Relaxed structures from a DFT study of Ag on Ga's site in GaAlAs2 (P-4m2)

They can include metastable forms and reference structures, such as a clean host or a free molecule. Learned potentials proposed many of the starting structures, and made any amorphous part.

A periodic cell (AgAl12As24Ga11, charge -1, net moment 1 μB), relaxed in HSE06:
48
Lattice="-4.0142 -8.0284 -5.6691 4.0142 -8.0284 5.6691 -8.0284 4.0142 5.6691" pbc="T T T"
Al -1.996 -10.06 -2.814
Al -6.026 -6.005 -2.82
As -2.01 -12.084 -1.432
As -6.031 -8.025 -1.417
As -1.995 -8.024 -1.435
As -5.991 -3.993 -1.412
As -1.987 -3.976 -1.415
Ga -0.016 -12.102 -0.005
Ga -8.03 -8.031 0.015
Ga -4.003 -8.018 -0.022
Ga -8.021 -4.001 -0.039
Ga -3.991 -3.994 0.003
As -0.008 -10.058 1.39
As -4.004 -10.027 1.381
As -8.03 -6.008 1.415
As -4.021 -6.017 1.412
As -0.018 -6.007 1.39
As -8.025 -2.005 1.422
As -4.011 -1.987 1.419
As 0.009 -14.01 1.524
As 0.004 -2.044 1.529
Al -5.988 -10.068 2.817
Al -2.009 -10.038 2.815
Al 1.983 -10.011 2.815
Al 1.972 -6.063 2.817
Al -6.031 -6.027 2.831
Al -2.015 -6.027 2.824
Al -6.017 -1.992 2.83
Al -10.017 -1.978 2.856
Al -2.013 -2.02 2.858
As -5.949 -12.038 4.201
As -6.038 -8.046 4.232
As -2.048 -8.035 4.232
As 1.949 -8.038 4.197
As -6.021 -4.012 4.238
As -6.014 0.019 4.243
As -2.027 -4.037 4.257
Ga -0.002 -8.035 5.601
Ga -4.04 -8.031 5.663
Ga -8.031 -4.016 5.657
Ga -4.023 -4.024 5.685
Ga 0.001 -4.032 5.659
Ga -8.018 0.058 5.677
As -4.014 -6.032 7.099
As 0.014 -6.049 7.065
As -4.016 -2.016 7.102
Al -1.971 -5.991 8.491
Ag -4.008 -4.017 11.33

A periodic cell (AgAl12As24Ga11, charge -2), relaxed in HSE06:
48
Lattice="-4.0142 -8.0284 -5.6691 4.0142 -8.0284 5.6691 -8.0284 4.0142 5.6691" pbc="T T T"
Al -2.034 -10.08 -2.829
Al -5.982 -5.983 -2.842
Al -2.032 -5.97 -2.824
As -1.999 -8.022 -1.461
As -1.993 -12.079 -1.418
As -6.019 -8.023 -1.445
As -5.998 -3.991 -1.405
As -1.972 -3.984 -1.403
Ga -8.02 -8.029 -0.003
Ga -3.999 -8.019 -0.034
Ga -0.019 -8.032 -0.009
Ga -8.031 -3.994 -0.036
Ga -3.986 -3.99 -0.002
Ga -0.018 -12.075 0.051
Ga 0.008 -3.982 0.054
As -4.005 -10.022 1.381
As -0.013 -10.034 1.392
As -8.039 -6.011 1.415
As -4.019 -6.018 1.411
As -0.018 -6.03 1.393
As -8.038 -2.005 1.432
As -4.003 -1.988 1.423
As 0.016 -14.002 1.478
As 0.006 -2.058 1.483
Al -5.989 -10.062 2.828
Al -2.009 -10.032 2.822
Al 1.97 -10.014 2.832
Al 1.966 -6.066 2.836
Al -6.034 -6.03 2.83
Al -2.011 -6.035 2.831
Al -6.016 -1.991 2.829
Al -1.975 -2.037 2.836
As -5.942 -12.04 4.182
As -6.051 -8.037 4.24
As -2.051 -8.037 4.246
As 1.958 -8.045 4.188
As -6.027 -4.013 4.239
As -6.021 0.01 4.249
As -2.033 -4.037 4.259
Ga 0.016 -8.032 5.602
Ga -4.05 -8.03 5.671
Ga -4.026 -4.026 5.694
Ga 0.005 -4.037 5.659
As 0.025 -6.051 7.07
As -4.021 -6.033 7.109
As -4.02 -2.007 7.104
Al -1.965 -5.996 8.499
Ag -3.998 -4.015 11.316

A periodic cell (AgAl12As24Ga11), relaxed in HSE06:
48
Lattice="-4.0142 -8.0284 -5.6691 4.0142 -8.0284 5.6691 -8.0284 4.0142 5.6691" pbc="T T T"
Ag -4.016 -8.024 -5.66
Al -6.07 -6.014 -2.809
As -2.018 -12.097 -1.441
As -6.034 -8.027 -1.409
As -1.991 -8.025 -1.423
As -5.993 -3.988 -1.416
As -1.997 -3.964 -1.429
Ga -4.006 -8.015 -0.021
Ga -8.025 -4.013 -0.044
Ga -3.995 -3.999 -0.003
As 0.002 -10.078 1.389
As -4.007 -10.025 1.38
As -8.024 -6.013 1.414
As -4.023 -6.016 1.408
As -0.022 -5.984 1.383
As -8.022 -2.004 1.405
As -4.016 -1.99 1.411
As -0.008 -14.017 1.567
As 0.015 -2.029 1.557
Al -5.994 -10.081 2.805
Al -2.01 -10.043 2.801
Al 1.976 -6.063 2.791
Al -6.027 -6.028 2.827
Al -2.02 -6.025 2.814
Al -6.021 -1.994 2.821
Al -9.994 -6.037 2.866
Al -9.992 -1.992 2.857
Al -2.033 -2.008 2.859
As -5.968 -12.044 4.218
As -6.032 -8.059 4.219
As -2.047 -8.039 4.222
As 1.957 -8.027 4.206
As -6.018 -4.012 4.23
As -2.02 -4.039 4.248
As -6.009 0.024 4.232
Ga -8.037 -8.116 5.624
Ga -0.009 -8.042 5.59
Ga -8.018 -4.013 5.649
Ga -8.016 0.082 5.636
Ga -4.036 -8.028 5.651
Ga -4.021 -4.025 5.67
Ga -0.001 -4.024 5.656
Ga -4.022 -0.006 5.685
As 0.003 -6.052 7.048
As -4.004 -6.032 7.091
As -4.015 -2.023 7.092
Al -6.026 -5.989 8.468
Al -1.972 -5.989 8.478

A periodic cell (AgAl12As24Ga11, charge +2), relaxed in HSE06:
48
Lattice="-4.0142 -8.0284 -5.6691 4.0142 -8.0284 5.6691 -8.0284 4.0142 5.6691" pbc="T T T"
Al -6.061 -6.06 -2.873
As -5.933 -4.029 -1.467
As -1.996 -4.026 -1.457
As -2.053 -12.036 -1.416
As -6.014 -8.043 -1.433
As -2.018 -8.034 -1.434
Ga -8.002 -8.048 0.012
Ga -4.016 -8.03 -0.014
Ga -7.893 -4.04 0.001
Ga -3.971 -4.033 -0.021
As -0.011 -13.948 1.421
As -4.035 -10.027 1.442
As -7.991 -6.041 1.423
As -4.011 -6.027 1.403
As 0.001 -6.036 1.441
As 0.009 -2.139 1.416
As -7.991 -2.014 1.411
As -4.021 -2.021 1.39
As -0.004 -9.996 1.458
Al -2.029 -10.026 2.836
Al -10.011 -6.01 2.796
Al -5.996 -6.018 2.831
Al -2.026 -6.009 2.819
Al 2.008 -6.015 2.846
Al -10.006 -2.039 2.784
Al -5.997 -2.029 2.821
Al -2.025 -1.995 2.795
Al -6.03 -10.031 2.88
Al 2.016 -10.015 2.856
As -2.095 -8.01 4.245
As -6.007 -4.019 4.247
As -2.018 -4.008 4.232
As -5.974 -0.03 4.238
As -5.868 -12.042 4.32
As -6.025 -8.009 4.265
As 1.867 -8.005 4.324
Ga -8.052 -7.96 5.608
Ga -8.021 -4.008 5.621
Ga -8 -0.06 5.576
Ga -4.052 -8.011 5.703
Ga -0.129 -8.033 5.664
Ga -4.013 -3.998 5.674
Ga -0.042 -3.982 5.672
As -4.015 -5.992 7.122
As -0.051 -5.997 7.089
As -4.006 -2.022 7.127
Al -2.031 -6.021 8.545
Ag -4.007 -4.023 11.28

A periodic cell (AgAl12As24Ga11, charge +1, net moment 1 μB), relaxed in HSE06:
48
Lattice="-4.0142 -8.0284 -5.6691 4.0142 -8.0284 5.6691 -8.0284 4.0142 5.6691" pbc="T T T"
Al -6.062 -6.017 -2.812
As -2.015 -12.086 -1.422
As -6.03 -8.026 -1.416
As -2 -8.024 -1.417
As -6.051 -3.992 -1.416
As -2.026 -3.972 -1.411
Ga -4.014 -8.013 -0.017
Ga -8.079 -4.012 -0.001
Ga -4.036 -4.004 0.001
Ag -0.014 0.004 0.013
As -0.006 -10.073 1.389
As -4.015 -10.033 1.385
As -8.043 -6.022 1.414
As -4.027 -6.017 1.409
As -0.018 -5.993 1.393
As -8.036 -1.994 1.407
As -4.015 -1.995 1.413
As 0.006 -13.998 1.56
As 0.01 -2.052 1.551
Al -6.03 -10.027 2.767
Al -2.016 -10.046 2.8
Al -6.033 -6.02 2.813
Al -2.02 -6.021 2.81
Al -6.028 -2.003 2.809
Al -10.003 -6.033 2.873
Al -9.995 -1.988 2.869
Al -2.037 -2.012 2.86
As -5.995 -12.048 4.142
As 1.985 -8.031 4.128
As -6.022 -8.045 4.211
As -2 -8.039 4.211
As -6.029 -4.013 4.22
As -2.019 -4.04 4.245
As -6.028 0.008 4.225
Ga -8.022 -8.102 5.618
Ga -4.008 -8.043 5.621
Ga 0.037 -8.046 5.616
Ga -8.02 -4.012 5.64
Ga -4.03 -4.024 5.645
Ga -8.029 0.067 5.626
Ga -0.01 -4.023 5.654
Ga -4.028 0.009 5.653
As -4.018 -6.043 7.046
As -4.025 -2.012 7.048
As 0.007 -6.041 7.055
Al -6.019 -6.041 8.437
Al -2.011 -6.046 8.438
Al -6.028 -1.995 8.436

A periodic cell (AgAl12As24Ga11, charge +2, net moment 2 μB), relaxed in DD-RSH-CAM:
48
Lattice="-4.0142 -8.0284 -5.6691 4.0142 -8.0284 5.6691 -8.0284 4.0142 5.6691" pbc="T T T"
Ag -4.004 -8.026 -5.625
Al -6.062 -6.023 -2.817
As -2.022 -12.051 -1.41
As -6.016 -8.032 -1.423
As -2.011 -8.031 -1.42
As -6.024 -3.998 -1.417
As -2.02 -4.002 -1.426
Ga -4.013 -8.021 -0.005
Ga -8.018 -4.023 0.03
Ga -4.015 -4.019 0.001
As -4.019 -10.033 1.425
As 0 -10.025 1.438
As -8.019 -6.036 1.433
As -4.013 -6.021 1.42
As 0.001 -6.026 1.442
As -8.018 -1.992 1.423
As -4.021 -2.012 1.425
As -0.008 -13.94 1.521
As -0.004 -2.125 1.507
Al -6.035 -10.006 2.808
Al -2.017 -10.039 2.824
Al -10.007 -6.021 2.841
Al -6.01 -6.019 2.823
Al -2.016 -6.016 2.823
Al -9.998 -2.016 2.839
Al -6.019 -2.019 2.822
Al -2.04 -2.009 2.844
As -5.944 -12.042 4.187
As -6.01 -8.023 4.233
As -2.006 -8.03 4.226
As 1.932 -8.025 4.19
As -6.015 -4.018 4.23
As -2.013 -4.028 4.243
As -6.007 -0.012 4.23
Ga -8.019 -8.016 5.616
Ga -8.014 -4.008 5.631
Ga -8.018 -0.018 5.605
Ga -4.006 -8.031 5.65
Ga -0.021 -8.035 5.682
Ga -4.019 -4.014 5.655
Ga -0.019 -4.002 5.666
Ga -4.009 0.001 5.661
As -4.009 -6.026 7.076
As -0.011 -6.009 7.092
As -4.011 -2.012 7.077
Al -2.025 -6.051 8.479
Al -5.997 -6.05 8.467
Al -5.998 -1.969 8.473

A periodic cell (AgAl12As24Ga11, charge +1, net moment 3 μB), relaxed in DD-RSH-CAM:
48
Lattice="-4.0142 -8.0284 -5.6691 4.0142 -8.0284 5.6691 -8.0284 4.0142 5.6691" pbc="T T T"
Ag -4.004 -8.028 -5.643
Al -6.048 -6.021 -2.827
As -2.014 -12.048 -1.419
As -6.014 -8.031 -1.439
As -2.007 -8.031 -1.438
As -6.025 -4.005 -1.429
As -2.012 -4.007 -1.43
Ga -4.009 -8.021 -0.013
Ga -8.017 -4.018 0.03
Ga -4.014 -4.018 -0.003
As -4.014 -10.031 1.413
As -0.003 -10.019 1.425
As -8.021 -6.035 1.425
As -4.01 -6.022 1.413
As 0.001 -6.035 1.433
As -8.023 -1.994 1.419
As -4.019 -2.015 1.42
As -0.002 -13.936 1.494
As -0.002 -2.132 1.484
Al -6.029 -10.006 2.806
Al -2.014 -10.038 2.825
Al -10.017 -6.026 2.836
Al -6.009 -6.019 2.822
Al -2.013 -6.018 2.827
Al -10.01 -2.008 2.837
Al -6.021 -2.017 2.823
Al -2.029 -2.014 2.839
As -5.931 -12.04 4.166
As -6.017 -8.022 4.225
As -2.011 -8.032 4.222
As 1.923 -8.029 4.174
As -6.019 -4.018 4.224
As -2.02 -4.023 4.237
As -6.014 -0.013 4.225
Ga -8.023 -8.004 5.634
Ga -8.02 -4.009 5.64
Ga -8.021 -0.033 5.627
Ga -4.014 -8.03 5.653
Ga -0.021 -8.036 5.685
Ga -4.024 -4.021 5.661
Ga -0.017 -4.004 5.66
Ga -4.008 0.001 5.654
As -4.013 -6.029 7.079
As -0.005 -6.01 7.082
As -4.012 -2.009 7.071
Al -6.008 -6.051 8.474
Al -2.019 -6.051 8.482
Al -6.003 -1.975 8.478

A periodic cell (AgAl12As24Ga11, net moment 2 μB), relaxed in DD-RSH-CAM:
48
Lattice="-4.0142 -8.0284 -5.6691 4.0142 -8.0284 5.6691 -8.0284 4.0142 5.6691" pbc="T T T"
Al -6.039 -6.03 -2.847
As -2.025 -12.065 -1.429
As -6.017 -8.03 -1.434
As -2.003 -8.024 -1.438
As -5.982 -4.015 -1.445
As -1.986 -3.992 -1.434
Ga -0.02 -12.049 -0.022
Ga -8.018 -8.037 0.008
Ga -4.007 -8.023 -0.01
Ga -7.978 -4.017 -0.003
Ga -3.987 -4.01 -0.01
As -4.018 -10.03 1.419
As -0.009 -10.037 1.413
As -8.011 -6.026 1.427
As -4.015 -6.016 1.413
As -0.013 -6.014 1.413
As -8.012 -2.003 1.423
As -4.014 -2.005 1.409
As 0.019 -13.973 1.496
As 0.024 -2.097 1.493
Al -6.02 -10.041 2.843
Al -2.013 -10.032 2.828
Al 1.987 -10.015 2.833
Al -10.008 -6.03 2.847
Al -6.011 -6.023 2.834
Al -2.019 -6.021 2.827
Al 1.982 -6.038 2.827
Al -10.004 -1.994 2.844
Al -6.008 -2.01 2.827
Al -2.016 -2.006 2.828
As -5.908 -12.045 4.224
As -6.037 -8.029 4.24
As -2.062 -8.026 4.235
As 1.919 -8.023 4.209
As -6.019 -4.015 4.234
As -2.026 -4.019 4.236
As -6 -0.006 4.233
Ga -0.039 -8.04 5.623
Ga -8.01 0.005 5.64
Ga -4.044 -8.019 5.678
Ga -8.028 -4.011 5.654
Ga -4.023 -4.018 5.682
Ga -0.018 -4.009 5.666
As -4.022 -6.019 7.115
As -0.013 -6.029 7.071
As -4.02 -2.016 7.108
Al -2.002 -6.018 8.508
Ag -4.022 -4.019 11.313

A periodic cell (AgAl12As24Ga11, charge -1, net moment 1 μB), relaxed in DD-RSH-CAM:
48
Lattice="-4.0142 -8.0284 -5.6691 4.0142 -8.0284 5.6691 -8.0284 4.0142 5.6691" pbc="T T T"
Al -1.995 -10.061 -2.808
Al -6.037 -6.004 -2.818
As -2.007 -12.091 -1.439
As -6.028 -8.025 -1.425
As -1.991 -8.023 -1.444
As -5.997 -3.993 -1.413
As -1.98 -3.969 -1.424
Ga -0.014 -12.116 -0.009
Ga -8.032 -8.031 0.012
Ga -3.999 -8.014 -0.024
Ga -8.03 -4.005 -0.037
Ga -3.987 -3.995 -0.003
As -0.009 -10.066 1.384
As -3.999 -10.02 1.388
As -8.032 -6.012 1.425
As -4.021 -6.013 1.416
As -0.021 -5.999 1.395
As -8.028 -2.001 1.419
As -4.011 -1.995 1.428
As 0.009 -14.011 1.548
As 0.006 -2.039 1.541
Al -5.987 -10.071 2.815
Al -2.004 -10.039 2.816
Al 1.977 -10.008 2.813
Al 1.972 -6.065 2.812
Al -6.029 -6.027 2.833
Al -2.017 -6.028 2.828
Al -6.022 -1.992 2.829
Al -10.009 -1.976 2.861
Al -2.013 -2.022 2.861
As -5.954 -12.036 4.194
As -6.042 -8.05 4.221
As -2.046 -8.038 4.231
As 1.953 -8.037 4.185
As -6.019 -4.011 4.232
As -6.016 0.023 4.231
As -2.034 -4.038 4.257
Ga 0.005 -8.047 5.599
Ga -4.044 -8.022 5.662
Ga -8.029 -4.012 5.66
Ga -4.028 -4.032 5.694
Ga 0.002 -4.025 5.66
Ga -8.016 0.065 5.674
As 0.016 -6.054 7.054
As -4.012 -6.037 7.118
As -4.016 -2.013 7.104
Al -1.961 -5.985 8.49
Ag -4.011 -4.014 11.333

A periodic cell (AgAl12As24Ga11, charge -2), relaxed in DD-RSH-CAM:
48
Lattice="-4.0142 -8.0284 -5.6691 4.0142 -8.0284 5.6691 -8.0284 4.0142 5.6691" pbc="T T T"
Al -2.036 -10.083 -2.826
Al -5.984 -5.983 -2.843
Al -2.03 -5.963 -2.817
As -6.018 -8.022 -1.451
As -1.996 -8.023 -1.473
As -1.991 -12.085 -1.424
As -6.007 -3.995 -1.403
As -1.958 -3.972 -1.408
Ga -8.022 -8.029 -0.005
Ga -3.994 -8.015 -0.039
Ga -0.017 -8.024 -0.013
Ga -8.037 -3.996 -0.027
Ga -3.981 -3.99 -0.011
Ga -0.024 -12.09 0.052
Ga 0.012 -3.978 0.059
As -4.001 -10.014 1.388
As -0.021 -10.035 1.379
As -8.041 -6.016 1.426
As -4.021 -6.012 1.413
As -0.02 -6.028 1.401
As -8.046 -1.996 1.434
As -4.001 -2 1.436
As 0.019 -14.013 1.492
As 0.007 -2.052 1.49
Al -5.988 -10.063 2.825
Al -2.005 -10.036 2.825
Al 1.957 -10.011 2.826
Al 1.969 -6.067 2.83
Al -6.032 -6.032 2.832
Al -2.015 -6.029 2.833
Al -6.023 -1.989 2.827
Al -1.971 -2.038 2.839
As -5.941 -12.038 4.176
As -6.06 -8.042 4.236
As -2.047 -8.035 4.241
As 1.959 -8.044 4.177
As -6.022 -4.011 4.23
As -6.027 0.016 4.239
As -2.042 -4.034 4.263
Ga 0.021 -8.048 5.603
Ga -4.051 -8.022 5.667
Ga -4.032 -4.038 5.705
Ga 0.006 -4.029 5.66
As 0.032 -6.056 7.06
As -4.02 -6.042 7.132
As -4.017 -2.007 7.104
Al -1.953 -5.991 8.494
Ag -3.999 -4.016 11.316

A periodic cell (AgAl12As24Ga11), relaxed in DD-RSH-CAM:
48
Lattice="-4.0142 -8.0284 -5.6691 4.0142 -8.0284 5.6691 -8.0284 4.0142 5.6691" pbc="T T T"
Ag -4.015 -8.023 -5.649
Al -6.074 -6.014 -2.808
As -2.018 -12.099 -1.448
As -6.034 -8.026 -1.412
As -1.99 -8.024 -1.429
As -5.995 -3.986 -1.421
As -1.996 -3.963 -1.436
Ga -4.004 -8.016 -0.021
Ga -8.028 -4.015 -0.044
Ga -3.994 -3.997 -0.005
As 0.003 -10.078 1.39
As -4.006 -10.026 1.387
As -8.024 -6.013 1.422
As -4.024 -6.014 1.41
As -0.024 -5.983 1.387
As -8.021 -2.002 1.408
As -4.016 -1.991 1.418
As -0.009 -14.01 1.581
As 0.015 -2.037 1.568
Al -5.995 -10.082 2.804
Al -2.007 -10.042 2.8
Al 1.975 -6.065 2.789
Al -6.025 -6.027 2.827
Al -2.022 -6.025 2.813
Al -6.023 -1.995 2.822
Al -9.994 -6.037 2.868
Al -9.99 -1.991 2.858
Al -2.033 -2.008 2.861
As -5.972 -12.043 4.213
As -6.034 -8.059 4.212
As -2.044 -8.039 4.218
As 1.963 -8.027 4.2
As -6.016 -4.012 4.226
As -2.023 -4.041 4.244
As -6.009 0.024 4.224
Ga -8.037 -8.119 5.623
Ga -4.037 -8.026 5.648
Ga -0.004 -8.045 5.588
Ga -8.017 -4.012 5.648
Ga -8.015 0.083 5.634
Ga -4.021 -4.027 5.674
Ga -0.001 -4.023 5.653
Ga -4.024 -0.004 5.684
As 0.003 -6.052 7.048
As -4.003 -6.035 7.1
As -4.016 -2.021 7.096
Al -6.027 -5.988 8.467
Al -1.969 -5.987 8.479

A periodic cell (AgAl12As24Ga11, charge +2), relaxed in DD-RSH-CAM:
48
Lattice="-4.0142 -8.0284 -5.6691 4.0142 -8.0284 5.6691 -8.0284 4.0142 5.6691" pbc="T T T"
Al -6.066 -6.062 -2.873
As -5.934 -4.031 -1.475
As -1.994 -4.028 -1.465
As -2.052 -12.035 -1.421
As -6.012 -8.043 -1.436
As -2.019 -8.034 -1.44
Ga -8.002 -8.047 0.012
Ga -4.015 -8.031 -0.013
Ga -7.895 -4.043 0
Ga -3.97 -4.031 -0.024
As -0.013 -13.945 1.435
As -7.99 -6.043 1.432
As -4.011 -6.026 1.406
As 0.001 -6.035 1.449
As 0.008 -2.146 1.427
As -7.991 -2.014 1.414
As -4.021 -2.022 1.396
As -4.035 -10.028 1.451
As -0.003 -9.994 1.463
Al -2.027 -10.026 2.837
Al -10.012 -6.009 2.797
Al -5.994 -6.017 2.831
Al -2.027 -6.008 2.818
Al 2.009 -6.013 2.846
Al -10.005 -2.04 2.783
Al -5.998 -2.03 2.821
Al -2.026 -1.994 2.795
Al -6.032 -10.03 2.88
Al 2.016 -10.015 2.857
As -2.095 -8.009 4.241
As -6.006 -4.019 4.243
As -2.021 -4.007 4.225
As -5.973 -0.031 4.231
As -5.867 -12.041 4.306
As -6.027 -8.009 4.259
As 1.87 -8.003 4.311
Ga -8.052 -7.962 5.61
Ga -8.022 -4.006 5.62
Ga -7.999 -0.061 5.574
Ga -4.054 -8.009 5.702
Ga -0.124 -8.034 5.661
Ga -4.013 -3.999 5.676
Ga -0.043 -3.98 5.67
As -4.015 -5.994 7.13
As -0.054 -5.995 7.091
As -4.007 -2.02 7.131
Al -2.031 -6.021 8.546
Ag -4.005 -4.024 11.288

A periodic cell (AgAl12As24Ga11, charge +1, net moment 1 μB), relaxed in DD-RSH-CAM:
48
Lattice="-4.0142 -8.0284 -5.6691 4.0142 -8.0284 5.6691 -8.0284 4.0142 5.6691" pbc="T T T"
Ag -4.026 -8.024 -5.652
Al -6.066 -6.016 -2.81
As -2.013 -12.086 -1.427
As -6.029 -8.026 -1.419
As -2 -8.023 -1.423
As -6.056 -3.99 -1.42
As -2.026 -3.972 -1.417
Ga -4.012 -8.014 -0.017
Ga -8.084 -4.014 0
Ga -4.037 -4.002 -0.001
As -0.006 -10.073 1.391
As -4.014 -10.033 1.392
As -8.042 -6.024 1.423
As -4.027 -6.015 1.411
As -0.019 -5.993 1.399
As -8.036 -1.991 1.41
As -4.016 -1.997 1.421
As 0.004 -13.995 1.572
As 0.008 -2.056 1.561
Al -6.031 -10.027 2.765
Al -2.014 -10.046 2.799
Al -6.031 -6.02 2.813
Al -2.022 -6.021 2.809
Al -6.03 -2.003 2.809
Al -10.004 -6.033 2.874
Al -9.994 -1.988 2.869
Al -2.038 -2.012 2.862
As -5.994 -12.047 4.133
As 1.986 -8.03 4.118
As -6.023 -8.045 4.203
As -1.995 -8.04 4.207
As -6.027 -4.013 4.216
As -2.022 -4.042 4.241
As -6.03 0.007 4.217
Ga -8.021 -8.106 5.618
Ga -4.007 -8.042 5.617
Ga 0.042 -8.048 5.616
Ga -8.02 -4.01 5.64
Ga -4.031 -4.026 5.648
Ga -8.029 0.068 5.626
Ga -0.01 -4.021 5.652
Ga -4.03 0.012 5.652
As -4.018 -6.047 7.054
As 0.007 -6.04 7.057
As -4.026 -2.009 7.05
Al -6.02 -6.042 8.436
Al -2.009 -6.045 8.438
Al -6.027 -1.993 8.436
